Relaxed structures from a DFT study of the reaction O-H* + AlEt3 → O-AlEt2* + C2H6 (first ligand exchange) on hydroxylated monoclinic ZrO2(001), with 7.5 bridging OH per nm²

They can include metastable forms and reference structures, such as a clean host or a free molecule. Learned potentials proposed many of the starting structures, and made any amorphous part.

A slab (AlC4H25O72Zr32), relaxed in r2SCAN+rVV10 with the first 36 atoms held:
134
Lattice="10.2553 0 0 0 10.4642 0 0 0 27.5" pbc="T T F"
H 3.344 1.965 6.001
H 8.471 1.965 6.001
H 3.344 7.197 6
H 8.47 7.197 6.002
O 3.894 1.322 6.456
O 9.021 1.323 6.457
O 3.894 6.554 6.456
O 9.021 6.554 6.456
H 0.603 0.282 6.557
H 5.73 0.278 6.562
H 0.602 5.511 6.561
H 5.73 5.51 6.561
O 4.349 3.903 6.783
O 9.478 3.904 6.783
O 4.349 9.136 6.783
O 9.477 9.136 6.783
O 1.222 0.825 7.076
O 6.349 0.824 7.078
O 1.222 6.057 7.077
O 6.349 6.056 7.077
Zr 3.026 5.014 7.702
Zr 8.153 5.014 7.702
Zr 3.026 10.246 7.702
Zr 8.154 10.246 7.702
Zr 5.121 2.435 7.93
Zr 10.249 2.435 7.93
Zr 5.122 7.667 7.93
Zr 10.249 7.667 7.93
O 1.74 3.493 8.247
O 6.868 3.492 8.246
O 1.74 8.725 8.247
O 6.868 8.724 8.246
O 3.649 1.244 9.036
O 8.777 1.244 9.037
O 3.649 6.476 9.036
O 8.777 6.476 9.036
O 4.069 3.924 9.34
O 9.194 3.924 9.343
O 4.069 9.157 9.338
O 9.199 9.157 9.332
O 0.863 1.638 9.842
O 5.988 1.64 9.843
O 0.86 6.869 9.846
O 5.991 6.868 9.842
Zr 2.497 2.8 10.241
Zr 7.622 2.801 10.244
Zr 2.495 8.032 10.238
Zr 7.626 8.033 10.237
Zr 4.754 0.226 10.674
Zr 9.889 0.222 10.671
Zr 4.762 5.456 10.675
Zr 9.886 5.452 10.679
O 1.312 4.278 10.996
O 6.44 4.28 11.002
O 1.313 9.517 10.99
O 6.438 9.518 10.985
O 3.184 1.338 11.63
O 8.314 1.333 11.63
O 3.189 6.569 11.627
O 8.314 6.567 11.637
O 3.662 3.88 11.927
O 8.783 3.873 11.938
O 3.656 9.113 11.919
O 8.789 9.106 11.9
O 0.398 0.925 12.567
O 5.532 0.941 12.558
O 0.403 6.154 12.561
O 5.538 6.169 12.558
Zr 2.092 4.987 12.88
Zr 7.219 4.992 12.887
Zr 2.089 10.224 12.877
Zr 7.231 10.247 12.85
Zr 4.349 2.427 13.322
Zr 9.478 2.412 13.336
Zr 4.333 7.647 13.302
Zr 9.478 7.649 13.303
O 0.874 3.554 13.693
O 6.01 3.561 13.701
O 0.876 8.777 13.674
O 5.991 8.813 13.671
O 2.764 1.297 14.225
O 7.883 1.298 14.239
O 2.767 6.525 14.216
O 7.885 6.531 14.256
O 8.345 9.228 14.448
O 3.214 3.982 14.51
O 8.354 3.996 14.533
O 3.205 9.21 14.504
O 5.074 1.768 15.332
O 10.193 1.763 15.337
O 5.092 6.989 15.288
O 10.204 6.977 15.299
Zr 6.829 8.077 15.522
Zr 1.708 2.777 15.617
Zr 6.85 2.774 15.63
Zr 1.714 8.016 15.617
Zr 3.787 0.225 15.861
Zr 8.906 0.175 15.888
Zr 8.951 5.448 15.876
Zr 3.814 5.455 15.861
O 0.503 4.434 16.418
O 5.641 4.419 16.43
O 0.518 9.679 16.39
O 5.611 9.673 16.394
O 2.462 1.33 16.797
O 7.6 1.331 16.813
O 2.48 6.556 16.771
H 1.116 4.988 16.936
O 7.582 6.582 16.858
H 1.128 10.246 16.898
H 6.246 10.226 16.886
H 6.229 4.954 16.991
O 8.067 9.061 16.985
O 2.942 3.906 17.085
O 8.082 3.923 17.117
O 2.941 9.132 17.081
H 3.465 3.261 17.568
H 8.612 3.272 17.585
H 3.446 8.508 17.611
H 0.333 6.892 17.981
H 5.083 7.397 17.987
Al 8.129 7.736 18.204
C 9.916 7.152 18.812
H 5.507 6.045 19.026
C 5.355 7.129 19.018
H 0.174 8.004 19.278
H 9.37 5.103 19.378
C 6.617 7.877 19.476
H 4.475 7.329 19.639
H 6.372 8.94 19.608
C 9.878 5.975 19.802
H 0.622 5.649 20.106
H 6.891 7.523 20.476
H 9.331 6.24 20.71

A slab (AlC4H25O72Zr32), relaxed in r2SCAN+rVV10 with the first 36 atoms held:
134
Lattice="10.2553 0 0 0 10.4642 0 0 0 27.5" pbc="T T F"
H 3.344 1.965 6.001
H 8.471 1.965 6.001
H 3.344 7.197 6
H 8.47 7.197 6.002
O 3.894 1.322 6.456
O 9.021 1.323 6.457
O 3.893 6.554 6.456
O 9.021 6.554 6.457
H 0.603 0.282 6.557
H 5.73 0.278 6.562
H 0.602 5.511 6.561
H 5.73 5.51 6.561
O 4.349 3.903 6.783
O 9.478 3.904 6.783
O 4.349 9.136 6.783
O 9.477 9.136 6.783
O 1.222 0.825 7.076
O 6.349 0.824 7.077
O 1.222 6.057 7.077
O 6.349 6.056 7.077
Zr 3.026 5.014 7.702
Zr 8.153 5.014 7.702
Zr 3.026 10.246 7.702
Zr 8.154 10.246 7.702
Zr 5.121 2.435 7.93
Zr 10.249 2.435 7.93
Zr 5.122 7.667 7.93
Zr 10.249 7.667 7.93
O 1.74 3.493 8.247
O 6.868 3.492 8.246
O 1.74 8.725 8.247
O 6.868 8.724 8.246
O 3.649 1.244 9.036
O 8.777 1.244 9.037
O 3.649 6.476 9.036
O 8.777 6.476 9.037
O 4.068 3.923 9.34
O 9.198 3.926 9.328
O 4.072 9.159 9.336
O 9.192 9.154 9.35
O 5.991 1.636 9.835
O 0.862 6.875 9.838
O 5.992 6.866 9.845
O 0.856 1.641 9.852
Zr 2.499 2.797 10.244
Zr 7.625 2.801 10.23
Zr 2.498 8.034 10.234
Zr 7.621 8.033 10.252
Zr 4.762 0.229 10.673
Zr 9.885 0.22 10.682
Zr 4.755 5.452 10.677
Zr 9.889 5.457 10.667
O 1.32 4.29 10.981
O 6.423 4.262 11.008
O 1.317 9.52 10.984
O 6.448 9.526 10.994
O 3.195 1.333 11.63
O 8.311 1.342 11.631
O 3.185 6.571 11.626
O 8.313 6.565 11.64
O 3.662 3.876 11.933
O 8.786 3.882 11.88
O 3.666 9.11 11.912
O 8.779 9.11 11.965
O 0.396 0.916 12.569
O 5.551 0.95 12.56
O 0.402 6.154 12.556
O 5.528 6.167 12.555
Zr 2.092 4.986 12.873
Zr 7.225 5.005 12.864
Zr 2.093 10.225 12.868
Zr 7.219 10.224 12.889
Zr 4.357 2.419 13.34
Zr 9.467 2.443 13.276
Zr 4.342 7.656 13.295
Zr 9.48 7.619 13.353
O 0.888 3.535 13.652
O 0.87 8.788 13.668
O 6.027 8.766 13.657
O 5.978 3.616 13.756
O 2.758 1.299 14.218
O 7.913 1.288 14.245
O 2.775 6.525 14.218
O 7.853 6.513 14.262
O 8.373 3.98 14.418
O 3.198 3.978 14.519
O 3.216 9.212 14.487
O 8.352 9.196 14.61
O 5.071 1.745 15.323
O 10.191 1.783 15.298
O 5.086 6.974 15.323
O 10.223 6.983 15.293
Zr 1.709 2.8 15.615
Zr 6.871 2.867 15.61
Zr 1.719 7.984 15.58
Zr 6.799 7.994 15.617
Zr 9.024 0.239 15.803
Zr 3.768 0.235 15.855
Zr 3.781 5.437 15.877
Zr 8.873 5.392 15.919
O 0.498 4.45 16.373
O 0.522 9.645 16.359
O 5.622 9.661 16.362
O 5.509 4.378 16.507
H 6.232 10.407 16.544
O 7.491 1.192 16.814
O 2.41 1.321 16.775
O 2.466 6.554 16.796
O 7.72 6.762 16.849
O 7.944 3.935 16.906
H 1.098 5.021 16.886
H 1.112 10.18 16.925
O 2.89 3.897 17.104
H 6.175 4.801 17.073
O 2.941 9.129 17.072
O 8.125 9.364 17.396
H 3.456 3.266 17.56
H 3.446 8.49 17.58
H 8.589 8.576 17.706
H 4.978 1.544 18.039
H 10.182 1.342 18.107
Al 7.777 0.433 18.444
C 9.596 0.993 18.977
C 5.184 1.547 19.119
H 0.309 9.5 19.166
H 5.618 2.528 19.33
H 5.627 9.908 19.383
C 6.135 0.406 19.518
H 4.215 1.494 19.622
H 9.504 1.913 19.57
C 0.173 10.42 19.744
H 1.174 0.319 19.992
H 6.35 0.477 20.59
H 9.945 10.136 20.683
